Relaxed structures: amorphous B59N30H11 at 1.821 g/cm³

A learned potential made each cell by melting and quenching, and DFT then relaxed it at 0 K.

A cell of the glass, at a fixed density (B65H12N33), relaxed in r2SCAN+rVV10:
110
Lattice="10.2385 0 0 0 10.2385 0 0 0 10.2385" pbc="T T T"
B 2.246 4.144 0.024
B 5.409 1.434 0.087
N 3.115 3.043 0.299
B 6.238 7.788 0.403
N 2.545 5.444 0.496
H 1.586 8.681 0.486
N 9.531 4.483 0.834
N 2.002 7.812 0.797
N 7.686 7.651 0.952
N 7.461 3.163 1.244
B 4.18 3.251 1.224
N 5.314 8.289 1.318
B 8.185 4.372 1.427
N 5.158 2.138 1.493
B 8.563 8.594 1.633
B 3.312 5.513 1.708
N 8.543 10.015 1.748
H 1.271 3.884 1.78
B 0.279 4.528 1.877
B 8.203 6.753 1.924
B 7.161 0.044 2.04
N 0.448 1.158 2.008
N 4.207 4.415 2.015
B 5.712 9.403 1.979
B 2.528 7.778 2.149
B 6.48 2.601 2.251
B 9.402 0.834 2.397
B 1.661 1.293 2.395
N 7.872 5.445 2.389
N 3.089 6.544 2.645
N 9.27 7.641 2.581
B 4.436 1.418 2.742
N 2.965 1.15 2.754
N 6.978 1.198 2.982
B 3.332 9.995 2.981
N 4.83 10.146 2.988
N 2.428 8.916 3.053
B 4.954 4.5 3.218
N 10.194 4.984 3.181
N 6.014 3.475 3.519
B 8.775 4.998 3.472
B 8.337 1.426 3.598
B 10.073 7.455 3.632
B 5.756 0.757 3.894
H 2 4.555 4.026
B 3.471 6.282 4.036
B 0.843 4.396 4.151
N 4.685 5.483 4.22
B 5.152 2.369 4.304
B 6.801 4.345 4.529
B 2.158 8.599 4.512
N 8.249 4.271 4.561
H 2.872 3.34 4.776
B 9.128 3.182 4.935
N 8.511 1.872 4.955
B 0.797 7.515 4.97
H 4.71 8.275 5.003
N 0.278 3.528 5.115
B 3.796 2.799 5.244
B 5.771 5.587 5.176
B 2.52 6.933 5.185
B 3.6 8.194 5.419
H 0.214 10.132 5.366
B 6.043 0.997 5.536
B 0.91 9.204 5.641
B 7.597 1.442 5.993
B 2.673 9.455 5.991
B 5.306 2.521 6.112
B 1.264 6.399 6.361
H 5.965 3.468 6.481
B 0.541 3.692 6.511
B 5.88 6.58 6.581
B 0.206 7.868 6.607
B 3.179 0.665 6.745
B 4.847 0.946 6.777
B 3.758 2.328 6.839
B 2.962 7.67 6.901
H 9.3 7.876 6.914
N 1.002 4.985 6.987
B 1.516 8.909 7.266
N 7.941 1.608 7.424
N 0.149 2.607 7.449
B 6.104 8.183 7.379
B 4.519 7.268 7.633
B 5.919 10.053 7.563
H 3.454 3.004 7.774
B 1.436 7.358 7.767
B 6.964 6.777 7.901
B 2.192 0.508 7.991
B 9.057 2.313 8.007
B 5.455 5.941 8.172
H 8.1 6.525 8.154
H 1.32 9.737 8.226
B 4.247 0.162 8.343
B 6.943 0.984 8.308
B 4.867 8.817 8.281
B 1.076 5.168 8.396
H 5.197 4.823 8.509
B 1.072 2.593 8.567
N 1.285 6.463 8.936
N 1.854 1.503 9.018
B 5.792 7.418 9.018
N 1.052 3.905 9.336
N 8.896 2.793 9.401
N 4.241 1.025 9.609
N 6.73 1.514 9.695
B 3.055 1.814 9.775
B 9.854 3.716 9.942
B 7.703 2.473 10.209
B 1.907 6.644 10.226

A cell of the glass, at a fixed density (B65H12N33), relaxed in r2SCAN+rVV10:
110
Lattice="10.2385 0 0 0 10.2385 0 0 0 10.2385" pbc="T T T"
N 9.275 1.438 0.124
N 2.101 3.054 0.077
N 6.063 4.157 0.385
B 5.694 9.841 0.411
H 6.477 0.486 0.604
B 6.477 5.533 0.647
B 1.574 5.867 0.662
B 9.621 6.425 0.711
N 4.309 2.455 1.041
B 0.128 4.866 1.092
B 4.49 7.548 1.136
B 8.992 8.761 1.112
B 4.071 9.243 1.245
B 2.924 2.818 1.29
B 5.354 3.403 1.39
B 8.924 1.127 1.548
H 1.937 6.615 1.502
B 5.704 8.543 1.493
H 4.194 6.482 1.582
N 8.969 7.358 1.574
N 8.807 9.938 1.921
N 6.998 5.723 2.04
H 3.386 9.781 2.056
N 0.08 4.105 2.346
H 6.52 8.458 2.345
B 8.257 6.376 2.428
N 2.443 3.088 2.639
N 5.614 3.686 2.727
B 1.113 3.483 3.093
B 6.375 4.837 3.061
B 8.504 1.878 3.169
B 8.299 9.756 3.25
B 9.295 4.346 3.345
H 3.28 7.699 3.361
H 5.401 10.024 3.529
N 8.91 5.727 3.622
B 4.957 2.862 3.721
B 3.278 2.875 3.808
H 8.24 8.69 3.774
N 8.014 0.731 3.946
N 8.745 3.104 3.942
B 3.807 8.083 4.348
H 2.524 0.119 4.478
N 6.279 5.123 4.488
B 5.013 9.404 4.461
B 6.627 6.546 4.719
B 1.172 3.306 4.81
B 8.292 6.257 4.82
N 5.655 2.651 4.945
B 5.471 7.742 4.887
B 3.319 9.684 5.059
N 2.594 3.092 5.161
B 9.13 2.778 5.3
B 7.891 0.656 5.387
B 5.92 4.082 5.368
H 3.846 5.749 5.495
H 0.875 5.924 5.594
B 4.083 6.907 5.678
N 0.156 3.315 5.804
B 4.708 0.111 5.948
B 4.994 1.826 5.919
B 2.988 8.184 5.863
B 6.037 9.154 5.893
N 8.525 1.752 6.1
N 7.425 9.727 6.121
N 8.89 6.186 6.158
B 10.23 5.75 6.377
B 2.984 3.065 6.539
B 5.499 7.535 6.642
B 3.325 9.414 6.838
N 4.423 2.784 7.011
B 5.469 4.022 6.962
B 8.003 6.989 7.014
N 6.59 6.676 7.171
B 0.373 3.386 7.269
B 3.769 7.657 7.257
B 5.001 9.085 7.339
B 8.17 9.468 7.342
B 8.956 1.56 7.456
N 2.008 3.293 7.701
N 0.307 5.03 7.657
N 8.536 8.129 7.756
N 8.708 0.331 8.126
N 9.741 2.564 8.142
B 4.568 1.952 8.248
N 5.936 4.518 8.193
B 1.741 4.74 8.17
B 3.889 10.128 8.198
B 6.305 5.927 8.403
B 3.091 7.238 8.819
B 9.89 5.297 8.951
B 9.134 7.929 9.026
B 3.351 1.137 9.058
N 5.633 2.227 9.15
B 2.346 2.424 9.051
B 5.173 9.149 9.052
B 5.914 3.627 9.321
B 2.401 5.657 9.37
B 9.107 0.188 9.499
N 9.541 6.571 9.498
B 9.663 2.65 9.579
H 3.528 5.307 9.689
N 6.379 6.483 9.751
N 10.053 4.145 9.948
B 4.068 10.044 9.944
B 3.779 8.219 9.987
N 9.245 9.042 9.958
B 4.628 1.714 10.113
B 5.674 7.819 10.058
B 1.391 4.332 10.174

A cell of the glass, at a fixed density (B64H12N32), relaxed in r2SCAN+rVV10:
108
Lattice="10.166 0 0 0 10.166 0 0 0 10.166" pbc="T T T"
B 4.665 2.27 0.146
B 3.199 4.465 0.062
B 4.937 6.121 0.087
B 6.965 4.875 0.169
N 0.85 1.622 0.326
N 8.491 1.559 0.325
B 2.114 2.362 0.44
B 7.251 2.34 0.513
N 3.599 5.782 0.495
N 3.403 1.655 0.55
N 5.942 1.68 0.559
N 2.064 3.813 0.607
N 7.475 6.266 0.574
N 7.556 3.727 0.836
B 9.047 3.917 0.904
B 6.155 6.835 0.993
B 5.947 0.31 1.089
B 8.504 0.309 1.059
B 0.857 0.385 1.096
B 3.409 0.352 1.14
N 7.236 9.858 1.299
B 2.781 6.546 1.419
N 4.674 9.793 1.39
N 2.119 9.972 1.506
N 9.768 9.971 1.544
N 1.473 6.048 1.743
H 7.23 8.925 1.681
B 1.355 4.531 1.783
B 4.573 8.411 1.835
N 9.991 4.148 1.907
N 3.25 7.814 1.942
B 2.08 8.668 2.094
N 5.808 7.582 2.179
B 0.655 6.77 2.689
N 0.868 8.205 2.727
B 9.958 9.182 2.75
B 9.393 4.77 3.047
N 2.15 4.218 3.144
B 6.5 7.554 3.444
H 3.497 1.409 3.466
N 9.817 6.066 3.48
N 7.907 1.537 3.566
B 8.054 2.796 3.655
N 8.237 4.157 3.727
H 0.117 1.686 3.803
N 7.371 6.435 3.783
B 3.182 4.642 3.866
N 9.184 9.485 3.952
B 8.025 0.258 4.068
B 7.11 5.039 4.102
B 1.964 3.212 4.24
B 2.812 1.718 4.387
B 8.748 6.418 4.401
B 0.977 1.949 4.567
B 6.539 8.594 4.8
H 1.691 9.694 4.898
B 4.24 4.465 5.119
N 7.062 9.898 5.063
B 5.956 4.475 5.189
B 9.744 9.16 5.226
B 1.885 0.612 5.356
H 0.365 8.296 5.371
B 3.089 3.094 5.538
B 1.246 3.377 5.829
N 8.848 6.325 5.848
B 3.344 1.347 6.05
H 6.618 3.489 5.981
N 6.599 7.792 6.026
H 4.446 0.923 6.232
B 0.78 1.731 6.36
N 0.813 4.77 6.412
B 5.04 5.309 6.431
B 7.605 9.926 6.395
N 9.14 9.789 6.511
B 7.78 7.077 6.598
B 3.458 4.513 6.677
B 9.854 5.641 6.673
B 5.923 6.812 6.787
B 6.367 4.335 6.946
B 2.038 5.308 7.002
B 2.03 0.736 7.061
B 9.68 0.989 7.054
B 2.349 2.457 7.103
H 7.006 10.115 7.407
B 9.478 8.789 7.696
B 4.81 4.338 7.816
N 2.108 6.491 7.832
B 1.978 9.378 7.817
B 6.995 6.527 8.048
N 0.715 8.579 8.005
H 9.106 1.254 8.068
B 3.338 3.441 8.091
B 4.903 6.303 8.11
B 0.875 7.149 8.135
B 3.371 7.211 8.057
N 3.2 8.64 8.127
B 8.423 7.562 8.198
H 4.04 9.206 8.154
B 7.252 4.848 8.431
B 9.588 6.178 8.472
B 8.9 4.633 8.761
B 5.594 4.924 9.228
B 4.416 3.589 9.311
H 0.335 6.344 9.304
B 7.985 6.513 9.4
N 9.68 3.658 9.645
H 0.505 3.953 9.698
B 9.733 2.169 10.134

A cell of the glass, at a fixed density (B65H12N33), relaxed in r2SCAN+rVV10:
110
Lattice="10.2385 0 0 0 10.2385 0 0 0 10.2385" pbc="T T T"
N 7.126 9.353 0.022
H 7.787 5.454 0.084
N 3.751 9.889 0.331
B 3.849 8.456 0.457
B 4.638 2.338 0.587
B 2.873 4.638 0.636
B 5.354 4.972 0.551
N 4.039 5.49 0.793
N 9.473 1.878 0.997
N 0.163 9.688 0.954
N 5.549 3.458 1.117
N 6.867 1.273 1.221
B 6.865 2.732 1.344
B 2.07 2.621 1.364
H 8.298 7.389 1.428
B 3.542 0.369 1.549
B 0.067 0.712 1.515
B 7.075 9.083 1.497
N 3.734 1.822 1.613
N 3.668 7.793 1.74
N 2.275 4.039 1.798
B 3.679 6.373 1.92
N 7.914 3.469 2.003
N 7.691 7.94 2.022
B 9.209 2.815 2.069
B 0.879 1.914 2.285
B 6.67 0.356 2.377
B 5.153 3.669 2.692
N 3.249 9.966 2.776
B 4.139 2.399 2.936
B 3.317 8.553 2.917
N 0.002 2.881 3.05
B 7.434 4.239 3.072
B 2.411 4.548 3.133
N 3.166 5.787 3.16
N 6.041 4.403 3.473
B 7.598 7.737 3.466
H 9.683 0.848 3.79
N 6.44 0.744 3.869
H 6.52 8.042 3.874
B 3.277 0.454 3.999
H 10.063 7.171 4.045
N 4.082 1.654 4.118
B 0.343 3.686 4.183
N 3.166 7.968 4.225
N 8.092 4.729 4.269
N 1.756 4.049 4.382
B 3.027 6.559 4.356
B 7.803 6.23 4.468
B 8.997 7.454 4.494
B 9.213 0.441 4.787
B 5.367 1.229 4.753
B 8.456 9.074 4.794
B 7.465 0.249 4.875
B 6.574 4.721 4.879
B 9.259 4.352 5.12
N 2.676 10.166 5.166
H 0.714 8.859 5.314
B 2.864 8.768 5.381
N 2.706 5.957 5.636
B 2.15 4.622 5.685
B 6.651 6.286 5.726
B 9.978 9.396 5.684
H 8.159 2.613 5.755
B 8.335 1.449 5.991
B 8.468 6.729 6.038
B 7.148 9.119 6.024
B 2.533 0.978 6.152
N 5.436 1.012 6.245
B 6.259 7.8 6.317
B 9.945 0.767 6.386
B 8.725 8.401 6.389
B 6.905 0.486 6.576
N 1.172 1.411 6.611
B 6.507 4.795 6.623
B 8.81 4.843 6.72
N 2.838 8.222 6.705
B 2.723 6.796 6.828
B 4.12 0.822 6.853
N 1.959 3.99 7.03
B 7.633 5.956 7.247
B 5.9 6.426 7.208
B 1.529 2.674 7.386
B 9.699 9.52 7.43
B 7.832 9.352 7.641
B 8.405 0.746 7.723
H 9.265 4.423 7.74
B 2.604 9.172 7.816
N 3.763 10.155 8.029
N 2.639 6.144 8.092
B 1.231 0.807 8.248
B 2.343 4.769 8.252
B 6.327 5.255 8.339
B 0.97 9.435 8.44
B 6.709 6.912 8.603
N 1.51 2.116 8.721
H 5.144 2.195 8.786
H 2.786 6.692 8.929
B 7.215 8.582 9.046
N 8.191 1.258 9.181
B 4.053 0.411 9.342
H 9.445 3.181 9.341
N 4.667 1.734 9.555
N 2.366 4.175 9.587
H 4.129 7.809 9.732
B 9.075 2.167 9.851
B 1.917 2.832 9.891
B 6.654 5.494 9.936
B 0.586 9.45 9.993
B 7.398 0.55 10.211
